Relaxed structures from a DFT study of O at the Σ11 (113)[1-10] symmetric tilt grain boundary in bcc Mo

They can include metastable forms and reference structures, such as a clean host or a free molecule. Learned potentials proposed many of the starting structures, and made any amorphous part.

A periodic cell (Mo168O), relaxed in r2SCAN with the first 24 atoms held:
169
Lattice="6.6838 7.3892 0 -6.6838 7.3892 0 0 0 27.1508" pbc="T T T"
Mo -1.114 4.393 0.204
Mo 3.342 4.393 0.204
Mo -5.57 7.175 0.159
Mo -1.114 7.175 0.159
Mo 3.342 7.175 0.159
Mo 1.114 11.782 0.204
Mo -1.114 1.754 0.411
Mo -3.342 9.143 0.411
Mo 1.114 9.143 0.411
Mo -3.342 6.43 1.465
Mo 1.114 6.43 1.465
Mo 5.57 6.43 1.465
Mo -3.342 3.718 1.669
Mo 1.114 3.717 1.669
Mo -1.114 11.107 1.669
Mo -5.57 8.432 25.178
Mo -1.114 8.432 25.178
Mo 3.342 8.432 25.178
Mo 1.114 3.627 25.896
Mo -1.114 11.016 25.896
Mo 3.342 11.016 25.896
Mo -3.342 6.364 26.037
Mo 1.114 6.364 26.037
Mo 5.57 6.364 26.037
Mo -5.57 8.507 2.285
Mo -1.114 8.506 2.285
Mo 3.342 8.505 2.286
Mo -1.114 5.704 2.748
Mo 3.342 5.703 2.748
Mo 1.114 13.092 2.748
Mo -1.114 3.055 3.079
Mo -3.342 10.445 3.079
Mo 1.113 10.443 3.08
Mo -3.342 7.768 3.66
Mo 1.115 7.769 3.659
Mo 5.57 7.768 3.661
Mo -3.342 5.019 4.141
Mo 1.115 5.019 4.139
Mo -1.114 12.408 4.14
Mo 1.115 2.377 4.566
Mo -1.112 9.766 4.567
Mo 3.343 9.766 4.567
Mo -5.57 7.056 5.064
Mo -1.113 7.055 5.066
Mo 3.344 7.055 5.066
Mo -1.114 4.365 5.539
Mo 3.345 4.365 5.538
Mo 1.115 11.753 5.54
Mo -1.114 1.694 5.994
Mo -3.339 9.083 5.994
Mo 1.115 9.081 5.997
Mo -3.341 6.381 6.48
Mo 1.117 6.381 6.476
Mo 5.573 6.38 6.482
Mo 1.115 3.689 6.954
Mo -1.11 11.079 6.958
Mo 3.341 11.077 6.958
Mo -5.567 8.386 7.438
Mo -1.111 8.383 7.438
Mo 3.342 8.383 7.438
Mo -1.113 5.686 7.916
Mo 3.345 5.685 7.919
Mo 1.117 13.076 7.916
Mo -1.115 3.011 8.371
Mo -3.334 10.402 8.37
Mo 1.116 10.401 8.377
Mo -3.335 7.71 8.844
Mo 1.116 7.706 8.849
Mo 5.568 7.708 8.842
Mo 1.118 5.001 9.339
Mo -3.348 5.002 9.356
Mo -1.103 12.392 9.356
Mo 1.117 2.344 9.767
Mo -1.104 9.742 9.778
Mo 3.337 9.741 9.779
Mo -5.568 7.001 10.265
Mo -1.106 6.998 10.264
Mo 3.342 6.994 10.263
Mo -1.13 4.332 10.799
Mo 3.371 4.326 10.819
Mo 1.113 11.718 10.833
Mo -1.125 1.668 11.165
Mo -3.32 9.059 11.161
Mo 1.118 9.052 11.178
Mo -3.344 6.284 11.649
Mo 5.583 6.283 11.649
Mo 1.118 6.243 11.652
Mo 1.12 3.614 12.147
Mo -1.083 11.062 12.256
Mo 3.324 11.058 12.264
Mo -5.561 8.333 12.472
Mo 3.325 8.331 12.464
Mo -1.096 8.352 12.469
Mo -1.158 5.628 13.416
Mo 3.389 5.611 13.461
Mo -1.238 2.985 13.628
Mo 1.125 13.025 13.58
Mo -3.261 10.379 13.702
Mo 1.115 10.399 13.739
Mo 1.111 7.581 13.795
Mo -3.351 7.658 13.782
Mo 5.587 7.656 13.78
Mo 1.103 4.483 14.503
Mo -5.565 8.549 15.042
Mo -1.098 8.42 15.061
Mo 3.325 8.406 15.055
Mo -3.352 3.772 15.205
Mo -1.104 11.157 15.187
O 0.338 2.985 15.78
Mo 5.576 6.348 15.889
Mo -3.345 6.353 15.894
Mo 1.127 6.437 16.009
Mo -3.28 9.167 16.334
Mo 1.113 9.175 16.342
Mo -1.219 1.698 16.357
Mo 3.336 4.434 16.602
Mo -1.076 4.455 16.605
Mo 1.114 11.805 16.625
Mo -5.57 7.083 17.218
Mo -1.124 7.084 17.291
Mo 3.35 7.087 17.299
Mo 1.16 2.476 17.687
Mo -1.107 9.838 17.72
Mo 3.339 9.839 17.717
Mo -1.121 12.453 18.145
Mo -3.34 5.074 18.151
Mo 1.135 5.101 18.217
Mo -3.349 7.78 18.663
Mo 1.113 7.805 18.714
Mo 5.581 7.783 18.663
Mo -1.111 3.061 19.123
Mo -3.343 10.453 19.128
Mo 1.112 10.467 19.139
Mo -1.121 5.723 19.583
Mo 3.356 5.726 19.592
Mo 1.114 13.114 19.567
Mo -5.566 8.424 20.056
Mo -1.119 8.426 20.08
Mo 3.346 8.427 20.084
Mo -3.341 3.715 20.547
Mo 1.116 3.707 20.549
Mo -1.109 11.103 20.551
Mo -3.347 6.394 21.025
Mo 1.114 6.395 21.045
Mo 5.576 6.391 21.031
Mo -1.111 1.7 21.519
Mo -3.342 9.091 21.517
Mo 1.116 9.097 21.535
Mo -1.114 4.358 21.965
Mo 3.34 4.357 21.971
Mo 1.114 11.753 21.969
Mo -5.571 7.031 22.424
Mo -1.115 7.031 22.428
Mo 3.345 7.031 22.43
Mo 1.114 2.35 22.937
Mo -1.116 9.744 22.946
Mo 3.343 9.746 22.946
Mo -3.342 4.976 23.382
Mo 1.114 4.973 23.385
Mo -1.115 12.366 23.383
Mo -3.344 7.726 23.836
Mo 1.114 7.73 23.843
Mo 5.57 7.728 23.837
Mo -1.114 3.001 24.472
Mo -3.343 10.389 24.471
Mo 1.112 10.393 24.476
Mo -1.114 5.639 24.767
Mo 3.342 5.639 24.768
Mo 1.115 13.031 24.766

A periodic cell (Mo168O), relaxed in r2SCAN with the first 24 atoms held:
169
Lattice="6.6838 7.3892 0 -6.6838 7.3892 0 0 0 27.1508" pbc="T T T"
Mo -1.114 4.393 0.204
Mo 3.342 4.393 0.204
Mo -5.57 7.175 0.159
Mo -1.114 7.175 0.159
Mo 3.342 7.175 0.159
Mo 1.114 11.782 0.204
Mo -1.114 1.754 0.411
Mo -3.342 9.143 0.411
Mo 1.114 9.143 0.411
Mo -3.342 6.43 1.465
Mo 1.114 6.43 1.465
Mo 5.57 6.43 1.465
Mo -3.342 3.718 1.669
Mo 1.114 3.717 1.669
Mo -1.114 11.107 1.669
Mo -5.57 8.432 25.178
Mo -1.114 8.432 25.178
Mo 3.342 8.432 25.178
Mo 1.114 3.627 25.896
Mo -1.114 11.016 25.896
Mo 3.342 11.016 25.896
Mo -3.342 6.364 26.037
Mo 1.114 6.364 26.037
Mo 5.57 6.364 26.037
Mo -5.568 8.516 2.282
Mo -1.111 8.519 2.281
Mo 3.344 8.518 2.281
Mo -1.112 5.716 2.748
Mo 3.344 5.717 2.748
Mo 1.115 13.106 2.747
Mo -1.112 3.074 3.08
Mo -3.34 10.462 3.08
Mo 1.116 10.463 3.082
Mo -3.338 7.791 3.652
Mo 1.119 7.792 3.654
Mo 5.573 7.792 3.656
Mo -3.339 5.044 4.141
Mo 1.118 5.044 4.139
Mo -1.11 12.434 4.14
Mo 1.121 2.405 4.565
Mo -1.108 9.794 4.566
Mo 3.349 9.794 4.568
Mo -5.564 7.086 5.067
Mo -1.107 7.088 5.062
Mo 3.349 7.086 5.066
Mo -1.107 4.399 5.542
Mo 3.35 4.4 5.54
Mo 1.12 11.789 5.54
Mo -1.107 1.733 5.987
Mo -3.334 9.121 5.986
Mo 1.122 9.123 5.989
Mo -3.332 6.425 6.472
Mo 1.127 6.426 6.472
Mo 5.578 6.423 6.475
Mo -3.335 3.733 6.96
Mo 1.126 3.732 6.954
Mo -1.103 11.122 6.957
Mo -5.564 8.435 7.43
Mo -1.1 8.435 7.435
Mo 3.353 8.437 7.439
Mo -1.099 5.74 7.906
Mo 3.356 5.735 7.921
Mo 1.124 13.124 7.922
Mo -1.105 3.068 8.383
Mo -3.323 10.45 8.369
Mo 1.127 10.456 8.378
Mo -3.323 7.773 8.829
Mo 1.125 7.778 8.832
Mo 5.579 7.779 8.834
Mo -3.333 5.062 9.345
Mo 1.135 5.054 9.334
Mo -1.097 12.454 9.344
Mo 1.141 2.41 9.77
Mo -1.09 9.818 9.787
Mo 3.34 9.815 9.793
Mo -5.553 7.064 10.24
Mo -1.089 7.054 10.237
Mo 3.34 7.065 10.252
Mo -1.116 4.386 10.771
Mo 3.386 4.383 10.848
Mo 1.125 11.79 10.879
Mo -1.106 1.742 11.179
Mo -3.304 9.122 11.163
Mo 1.12 9.147 11.182
Mo -3.328 6.334 11.595
Mo 1.16 6.343 11.577
Mo 5.581 6.334 11.583
Mo 1.215 3.687 12.185
Mo -3.349 3.756 12.307
Mo -1.096 11.14 12.313
Mo -5.578 8.396 12.443
Mo -1.1 8.385 12.451
Mo 3.353 8.415 12.455
O 0.08 4.423 13.651
Mo 5.56 7.546 13.743
Mo -3.362 7.644 13.713
Mo 1.135 7.646 13.738
Mo -1.238 2.913 13.794
Mo -3.296 10.406 13.762
Mo 1.111 10.406 13.782
Mo 3.337 5.647 13.893
Mo 1.149 13.032 13.987
Mo -1.238 5.851 14.258
Mo -5.593 8.395 15.04
Mo -1.119 8.423 15.052
Mo 3.329 8.374 15.056
Mo -1.116 11.115 15.248
Mo 1.149 3.718 15.266
Mo 3.32 11.092 15.259
Mo -3.37 6.315 15.88
Mo 1.133 6.339 15.913
Mo 5.559 6.292 15.904
Mo -1.123 1.71 16.319
Mo -3.358 9.095 16.331
Mo 1.108 9.104 16.35
Mo 3.339 4.347 16.679
Mo -1.132 4.353 16.727
Mo 1.103 11.737 16.684
Mo -5.581 7.021 17.245
Mo -1.126 7.027 17.26
Mo 3.334 7.019 17.256
Mo 1.108 2.368 17.738
Mo -1.122 9.761 17.741
Mo 3.333 9.755 17.737
Mo -3.358 5.01 18.172
Mo 1.106 5.005 18.168
Mo -1.119 12.397 18.169
Mo -3.352 7.718 18.67
Mo 1.103 7.717 18.676
Mo 5.564 7.715 18.669
Mo -1.121 3.004 19.14
Mo -3.349 10.393 19.139
Mo 1.107 10.397 19.147
Mo -1.121 5.677 19.593
Mo 3.336 5.672 19.59
Mo 1.106 13.063 19.591
Mo -5.579 8.367 20.075
Mo -1.121 8.369 20.081
Mo 3.335 8.367 20.078
Mo 1.109 3.667 20.561
Mo -1.12 11.056 20.563
Mo 3.336 11.058 20.559
Mo 1.108 6.349 21.037
Mo 5.563 6.349 21.035
Mo -3.348 6.352 21.035
Mo -1.119 1.662 21.522
Mo -3.348 9.05 21.525
Mo 1.111 9.05 21.526
Mo -1.119 4.326 21.977
Mo 3.336 4.325 21.976
Mo 1.109 11.714 21.978
Mo -5.575 6.999 22.434
Mo -1.118 6.999 22.436
Mo 3.339 6.998 22.435
Mo 1.112 2.328 22.945
Mo -1.118 9.717 22.946
Mo 3.34 9.717 22.946
Mo -3.346 4.95 23.391
Mo 1.11 4.95 23.392
Mo -1.119 12.34 23.393
Mo -3.345 7.706 23.837
Mo 1.112 7.707 23.837
Mo 5.567 7.707 23.837
Mo -1.116 2.984 24.476
Mo -3.344 10.372 24.477
Mo 1.112 10.373 24.478
Mo -1.114 5.628 24.771
Mo 3.341 5.628 24.771
Mo 1.113 13.018 24.771

A periodic cell (Mo168O), relaxed in r2SCAN with the first 24 atoms held:
169
Lattice="6.6838 7.3892 0 -6.6838 7.3892 0 0 0 27.1508" pbc="T T T"
Mo -1.114 4.393 0.204
Mo 3.342 4.393 0.204
Mo -5.57 7.175 0.159
Mo -1.114 7.175 0.159
Mo 3.342 7.175 0.159
Mo 1.114 11.782 0.204
Mo -1.114 1.754 0.411
Mo -3.342 9.143 0.411
Mo 1.114 9.143 0.411
Mo -3.342 6.43 1.465
Mo 1.114 6.43 1.465
Mo 5.57 6.43 1.465
Mo -3.342 3.718 1.669
Mo 1.114 3.717 1.669
Mo -1.114 11.107 1.669
Mo -5.57 8.432 25.178
Mo -1.114 8.432 25.178
Mo 3.342 8.432 25.178
Mo 1.114 3.627 25.896
Mo -1.114 11.016 25.896
Mo 3.342 11.016 25.896
Mo -3.342 6.364 26.037
Mo 1.114 6.364 26.037
Mo 5.57 6.364 26.037
Mo -5.57 8.518 2.283
Mo -1.114 8.517 2.283
Mo 3.342 8.516 2.284
Mo -1.114 5.717 2.748
Mo 3.341 5.717 2.75
Mo 1.113 13.105 2.748
Mo -1.117 3.072 3.085
Mo -3.343 10.463 3.082
Mo 1.113 10.462 3.084
Mo -3.341 7.791 3.655
Mo 1.115 7.791 3.656
Mo 5.57 7.79 3.656
Mo -3.343 5.044 4.143
Mo 1.113 5.044 4.144
Mo -1.114 12.434 4.144
Mo 1.115 2.403 4.567
Mo -1.113 9.794 4.565
Mo 3.343 9.792 4.571
Mo -5.57 7.087 5.068
Mo -1.115 7.086 5.067
Mo 3.341 7.087 5.071
Mo -1.112 4.398 5.54
Mo 3.342 4.4 5.545
Mo 1.113 11.788 5.542
Mo -1.112 1.731 5.994
Mo -3.342 9.124 5.988
Mo 1.112 9.12 5.994
Mo -3.342 6.421 6.474
Mo 1.115 6.424 6.479
Mo 5.569 6.423 6.479
Mo -3.346 3.729 6.96
Mo 1.118 3.733 6.962
Mo -1.115 11.121 6.964
Mo -5.572 8.434 7.437
Mo -1.112 8.439 7.428
Mo 3.343 8.432 7.446
Mo -1.113 5.729 7.915
Mo 3.343 5.735 7.928
Mo 1.107 13.122 7.921
Mo -1.115 3.062 8.373
Mo -3.34 10.455 8.383
Mo 1.115 10.456 8.38
Mo -3.344 7.779 8.823
Mo 1.118 7.774 8.845
Mo 5.565 7.772 8.837
Mo -3.343 5.058 9.343
Mo 1.116 5.06 9.345
Mo -1.115 12.459 9.352
Mo 1.115 2.425 9.789
Mo -1.108 9.823 9.793
Mo 3.342 9.822 9.79
Mo -5.566 7.06 10.24
Mo -1.122 7.093 10.206
Mo 3.325 7.059 10.266
Mo -1.144 4.406 10.838
Mo 3.353 4.389 10.874
Mo 1.103 11.788 10.881
Mo -1.118 1.738 11.169
Mo -3.304 9.108 11.165
Mo 1.112 9.139 11.175
Mo -3.354 6.34 11.582
Mo 1.071 6.326 11.635
Mo 5.565 6.33 11.607
Mo 1.258 3.614 12.262
Mo -1.113 11.135 12.312
Mo 3.274 11.145 12.311
Mo -5.563 8.373 12.448
Mo 3.345 8.416 12.449
Mo -1.111 8.384 12.454
O -0.297 4.887 12.662
Mo -3.351 7.611 13.73
Mo 5.57 7.64 13.737
Mo 1.143 7.697 13.742
Mo -1.11 3.063 13.762
Mo -3.32 10.387 13.771
Mo 1.11 10.416 13.782
Mo 3.334 5.654 13.969
Mo 1.125 13.046 13.966
Mo -1.127 5.791 14.342
Mo -5.57 8.403 15.035
Mo 3.356 8.417 15.037
Mo -1.111 8.42 15.055
Mo -3.345 3.721 15.25
Mo 1.148 3.694 15.289
Mo -1.101 11.115 15.251
Mo -3.363 6.32 15.902
Mo 1.13 6.316 15.861
Mo 5.569 6.304 15.865
Mo -1.111 1.727 16.313
Mo -3.337 9.093 16.338
Mo 1.12 9.105 16.346
Mo -1.111 4.364 16.685
Mo 3.353 4.35 16.67
Mo 1.11 11.744 16.676
Mo -5.578 7.03 17.244
Mo 3.347 7.027 17.237
Mo -1.112 7.038 17.278
Mo 1.116 2.376 17.73
Mo -1.11 9.763 17.74
Mo 3.349 9.769 17.729
Mo -3.344 5.015 18.166
Mo 1.117 5.018 18.167
Mo -1.114 12.406 18.158
Mo -3.343 7.722 18.671
Mo 1.121 7.719 18.665
Mo 5.572 7.717 18.657
Mo -1.111 3.01 19.134
Mo -3.34 10.4 19.136
Mo 1.117 10.403 19.14
Mo -1.111 5.678 19.588
Mo 3.346 5.677 19.582
Mo 1.112 13.066 19.585
Mo -5.57 8.372 20.074
Mo -1.111 8.376 20.084
Mo 3.344 8.37 20.071
Mo 1.117 3.671 20.555
Mo -1.112 11.061 20.556
Mo 3.343 11.06 20.558
Mo -3.342 6.353 21.034
Mo 1.116 6.354 21.035
Mo 5.57 6.354 21.03
Mo -1.112 1.664 21.515
Mo -3.341 9.054 21.522
Mo 1.117 9.053 21.521
Mo -1.113 4.328 21.977
Mo 3.343 4.328 21.974
Mo 1.114 11.718 21.974
Mo -5.57 7.003 22.429
Mo -1.113 7.001 22.433
Mo 3.345 7.003 22.429
Mo 1.115 2.33 22.945
Mo -1.112 9.72 22.947
Mo 3.343 9.719 22.944
Mo -3.343 4.953 23.389
Mo 1.115 4.953 23.388
Mo -1.114 12.343 23.387
Mo -3.342 7.708 23.836
Mo 1.115 7.709 23.836
Mo 5.57 7.708 23.836
Mo -1.114 2.985 24.471
Mo -3.342 10.374 24.475
Mo 1.114 10.374 24.475
Mo -1.113 5.63 24.77
Mo 3.343 5.629 24.769
Mo 1.115 13.018 24.769

A periodic cell (Mo168O), relaxed in r2SCAN with the first 24 atoms held:
169
Lattice="6.6838 7.3892 0 -6.6838 7.3892 0 0 0 27.1508" pbc="T T T"
Mo -1.114 4.393 0.204
Mo 3.342 4.393 0.204
Mo -5.57 7.175 0.159
Mo -1.114 7.175 0.159
Mo 3.342 7.175 0.159
Mo 1.114 11.782 0.204
Mo -1.114 1.754 0.411
Mo -3.342 9.143 0.411
Mo 1.114 9.143 0.411
Mo -3.342 6.43 1.465
Mo 1.114 6.43 1.465
Mo 5.57 6.43 1.465
Mo -3.342 3.718 1.669
Mo 1.114 3.717 1.669
Mo -1.114 11.107 1.669
Mo -5.57 8.432 25.178
Mo -1.114 8.432 25.178
Mo 3.342 8.432 25.178
Mo 1.114 3.627 25.896
Mo -1.114 11.016 25.896
Mo 3.342 11.016 25.896
Mo -3.342 6.364 26.037
Mo 1.114 6.364 26.037
Mo 5.57 6.364 26.037
Mo -5.571 8.52 2.285
Mo -1.115 8.52 2.285
Mo 3.342 8.52 2.285
Mo -1.116 5.722 2.751
Mo 3.341 5.722 2.751
Mo 1.113 13.111 2.752
Mo -1.116 3.08 3.085
Mo -3.344 10.469 3.086
Mo 1.112 10.469 3.084
Mo -3.343 7.799 3.657
Mo 1.113 7.798 3.657
Mo 5.568 7.798 3.657
Mo -3.344 5.053 4.147
Mo 1.112 5.053 4.145
Mo -1.116 12.442 4.146
Mo 1.113 2.414 4.573
Mo -1.115 9.804 4.571
Mo 3.341 9.804 4.572
Mo -5.571 7.098 5.072
Mo -1.116 7.097 5.072
Mo 3.341 7.099 5.073
Mo -1.114 4.413 5.548
Mo 3.34 4.414 5.548
Mo 1.112 11.802 5.549
Mo -1.114 1.746 5.996
Mo -3.345 9.137 5.994
Mo 1.112 9.136 5.994
Mo -3.344 6.44 6.481
Mo 1.113 6.442 6.483
Mo 5.571 6.441 6.484
Mo -3.343 3.746 6.968
Mo 1.112 3.751 6.965
Mo -1.115 11.139 6.967
Mo -5.57 8.455 7.449
Mo -1.119 8.454 7.442
Mo 3.343 8.454 7.444
Mo -1.119 5.753 7.928
Mo 3.342 5.756 7.93
Mo 1.114 13.142 7.928
Mo -1.114 3.087 8.388
Mo -3.343 10.484 8.385
Mo 1.113 10.473 8.386
Mo -3.347 7.801 8.84
Mo 1.113 7.798 8.841
Mo 5.571 7.798 8.847
Mo -3.346 5.072 9.355
Mo 1.11 5.087 9.352
Mo -1.112 12.476 9.359
Mo 1.115 2.463 9.796
Mo -1.121 9.839 9.795
Mo 3.344 9.832 9.804
Mo -1.139 7.089 10.244
Mo 3.345 7.093 10.249
Mo -5.555 7.085 10.264
Mo -1.118 4.42 10.879
Mo 3.344 4.438 10.881
Mo 1.111 11.789 10.856
Mo -1.108 1.779 11.184
Mo -3.344 9.179 11.178
Mo 1.111 9.153 11.184
Mo -3.354 6.377 11.587
Mo 1.099 6.365 11.589
Mo 5.592 6.365 11.611
Mo -3.348 3.751 12.303
Mo 1.122 3.799 12.317
Mo -1.12 11.161 12.293
Mo -1.126 8.421 12.454
Mo 3.353 8.419 12.461
Mo -5.564 8.468 12.453
O -3.594 5.576 13.737
Mo 1.123 7.589 13.728
Mo 5.608 7.636 13.746
Mo -3.345 7.699 13.74
Mo -1.078 2.995 13.781
Mo 1.068 10.315 13.765
Mo -3.326 10.445 13.779
Mo 1.001 12.959 13.78
Mo -0.952 5.66 14.043
Mo 3.371 5.653 13.992
Mo -1.111 8.38 15.046
Mo 3.36 8.377 15.042
Mo -5.553 8.394 15.059
Mo -1.102 11.095 15.246
Mo 3.338 11.064 15.23
Mo 1.14 3.696 15.255
Mo -3.341 6.308 15.885
Mo 1.115 6.287 15.876
Mo 5.601 6.298 15.878
Mo -1.1 1.701 16.336
Mo -3.328 9.095 16.339
Mo 1.119 9.07 16.333
Mo -1.113 4.336 16.667
Mo 3.36 4.354 16.671
Mo 1.122 11.722 16.669
Mo -5.55 7.006 17.244
Mo -1.122 7.004 17.241
Mo 3.354 7.012 17.244
Mo 1.126 2.367 17.735
Mo -1.106 9.751 17.729
Mo 3.35 9.751 17.717
Mo -3.336 4.99 18.151
Mo 1.12 5.003 18.16
Mo -1.105 12.391 18.157
Mo -3.332 7.706 18.665
Mo 1.126 7.706 18.663
Mo 5.574 7.707 18.663
Mo -1.108 2.999 19.135
Mo -3.335 10.394 19.136
Mo 1.12 10.386 19.133
Mo -1.109 5.664 19.58
Mo 3.35 5.666 19.582
Mo 1.121 13.055 19.583
Mo -5.562 8.361 20.067
Mo -1.11 8.359 20.067
Mo 3.346 8.36 20.068
Mo 1.12 3.663 20.556
Mo 3.347 11.047 20.552
Mo -1.108 11.05 20.553
Mo -3.338 6.343 21.03
Mo 1.117 6.346 21.029
Mo 5.575 6.346 21.029
Mo -1.107 1.657 21.517
Mo -3.338 9.046 21.518
Mo 1.118 9.046 21.52
Mo -1.112 4.321 21.973
Mo 3.346 4.321 21.972
Mo 1.117 11.709 21.97
Mo -5.566 6.995 22.43
Mo -1.112 6.994 22.429
Mo 3.346 6.996 22.429
Mo 1.117 2.324 22.941
Mo -1.11 9.713 22.94
Mo 3.344 9.713 22.94
Mo -3.341 4.947 23.386
Mo 1.115 4.949 23.387
Mo -1.112 12.337 23.387
Mo -3.341 7.704 23.834
Mo 1.115 7.703 23.834
Mo 5.571 7.704 23.833
Mo -1.113 2.982 24.473
Mo -3.341 10.371 24.474
Mo 1.114 10.371 24.476
Mo -1.113 5.627 24.768
Mo 3.344 5.627 24.768
Mo 1.116 13.016 24.767

A periodic cell (Mo168O), relaxed in r2SCAN with the first 24 atoms held:
169
Lattice="6.6838 7.3892 0 -6.6838 7.3892 0 0 0 27.1508" pbc="T T T"
Mo -1.114 4.393 0.204
Mo 3.342 4.393 0.204
Mo -5.57 7.175 0.159
Mo -1.114 7.175 0.159
Mo 3.342 7.175 0.159
Mo 1.114 11.782 0.204
Mo -1.114 1.754 0.411
Mo -3.342 9.143 0.411
Mo 1.114 9.143 0.411
Mo -3.342 6.43 1.465
Mo 1.114 6.43 1.465
Mo 5.57 6.43 1.465
Mo -3.342 3.718 1.669
Mo 1.114 3.717 1.669
Mo -1.114 11.107 1.669
Mo -5.57 8.432 25.178
Mo -1.114 8.432 25.178
Mo 3.342 8.432 25.178
Mo 1.114 3.627 25.896
Mo -1.114 11.016 25.896
Mo 3.342 11.016 25.896
Mo -3.342 6.364 26.037
Mo 1.114 6.364 26.037
Mo 5.57 6.364 26.037
Mo -5.57 8.518 2.284
Mo -1.114 8.519 2.283
Mo 3.343 8.519 2.284
Mo -1.114 5.719 2.749
Mo 3.342 5.719 2.749
Mo 1.114 13.108 2.75
Mo -1.114 3.074 3.087
Mo -3.343 10.464 3.085
Mo 1.113 10.464 3.085
Mo -3.342 7.793 3.656
Mo 1.115 7.793 3.656
Mo 5.57 7.792 3.657
Mo -3.342 5.048 4.142
Mo 1.115 5.048 4.144
Mo -1.114 12.437 4.144
Mo 1.115 2.409 4.566
Mo -1.112 9.798 4.565
Mo 3.343 9.798 4.567
Mo -5.57 7.093 5.071
Mo -1.113 7.091 5.067
Mo 3.344 7.093 5.071
Mo -1.113 4.405 5.541
Mo 3.343 4.405 5.544
Mo 1.114 11.795 5.543
Mo -1.113 1.737 6
Mo -3.342 9.126 5.994
Mo 1.115 9.126 5.996
Mo -3.34 6.429 6.48
Mo 1.117 6.431 6.479
Mo 5.571 6.43 6.483
Mo -3.341 3.739 6.96
Mo 1.117 3.739 6.962
Mo -1.113 11.129 6.962
Mo -5.569 8.442 7.436
Mo -1.111 8.445 7.428
Mo 3.344 8.44 7.44
Mo -1.111 5.744 7.922
Mo 3.346 5.743 7.926
Mo 1.113 13.132 7.924
Mo -1.111 3.071 8.383
Mo -3.339 10.462 8.381
Mo 1.117 10.464 8.379
Mo -3.342 7.782 8.842
Mo 1.12 7.78 8.85
Mo 5.571 7.778 8.854
Mo -3.343 5.07 9.347
Mo 1.117 5.073 9.348
Mo -1.114 12.46 9.354
Mo 1.116 2.43 9.786
Mo -1.11 9.818 9.779
Mo 3.348 9.824 9.788
Mo -1.112 7.089 10.233
Mo -5.578 7.083 10.259
Mo 3.347 7.08 10.268
Mo -1.111 4.411 10.832
Mo 3.354 4.399 10.849
Mo 1.11 11.794 10.845
Mo -1.11 1.771 11.202
Mo -3.334 9.136 11.175
Mo 1.121 9.148 11.17
Mo 5.571 6.344 11.629
Mo -3.365 6.361 11.601
Mo 1.132 6.355 11.644
Mo 1.152 3.728 12.226
Mo -3.347 3.757 12.269
Mo -1.101 11.156 12.27
Mo -5.57 8.434 12.473
Mo 3.357 8.449 12.474
Mo -1.112 8.455 12.461
Mo -1.121 5.809 13.175
Mo 3.328 5.654 13.604
Mo 1.13 13.04 13.629
Mo -3.321 10.388 13.746
Mo 1.11 10.417 13.734
Mo -1.113 3.066 13.752
Mo -3.354 7.614 13.772
Mo 5.571 7.635 13.763
Mo 1.148 7.697 13.765
O -0.306 4.862 14.844
Mo -5.565 8.353 15.059
Mo -1.111 8.355 15.059
Mo 3.349 8.392 15.062
Mo -1.114 11.1 15.206
Mo 3.273 11.11 15.209
Mo 1.255 3.59 15.257
Mo -3.355 6.304 15.919
Mo 1.07 6.294 15.869
Mo 5.565 6.295 15.893
Mo -1.117 1.698 16.343
Mo -3.307 9.067 16.346
Mo 1.111 9.096 16.339
Mo 3.354 4.345 16.642
Mo 1.101 11.742 16.637
Mo -1.145 4.363 16.671
Mo 3.325 7.009 17.235
Mo -5.565 7.009 17.258
Mo -1.124 7.044 17.3
Mo 1.114 2.375 17.726
Mo -1.109 9.771 17.725
Mo 3.343 9.77 17.727
Mo -3.344 5.007 18.167
Mo 1.116 5.007 18.166
Mo -1.115 12.406 18.157
Mo -3.345 7.721 18.688
Mo 1.117 7.715 18.668
Mo 5.566 7.714 18.674
Mo -1.116 3.002 19.143
Mo -3.341 10.396 19.134
Mo 1.116 10.396 19.137
Mo -1.113 5.664 19.591
Mo 3.343 5.67 19.578
Mo 1.106 13.058 19.584
Mo -5.571 8.366 20.071
Mo -1.112 8.372 20.081
Mo 3.343 8.364 20.063
Mo 1.118 3.667 20.555
Mo -1.115 11.056 20.552
Mo 3.339 11.053 20.556
Mo -3.342 6.346 21.038
Mo 1.114 6.349 21.034
Mo 5.569 6.349 21.033
Mo -1.112 1.661 21.521
Mo 1.113 9.05 21.521
Mo -3.341 9.053 21.526
Mo -1.113 4.323 21.976
Mo 3.342 4.324 21.971
Mo 1.113 11.712 21.974
Mo -5.57 6.999 22.431
Mo -1.115 6.997 22.432
Mo 3.34 6.999 22.428
Mo 1.115 2.326 22.943
Mo -1.113 9.717 22.945
Mo 3.344 9.715 22.939
Mo -3.343 4.949 23.387
Mo 1.114 4.951 23.386
Mo -1.115 12.34 23.386
Mo -3.341 7.707 23.837
Mo 1.114 7.708 23.836
Mo 5.57 7.707 23.836
Mo -1.116 2.984 24.473
Mo -3.343 10.375 24.476
Mo 1.114 10.373 24.474
Mo -1.113 5.628 24.77
Mo 3.342 5.628 24.768
Mo 1.115 13.016 24.77
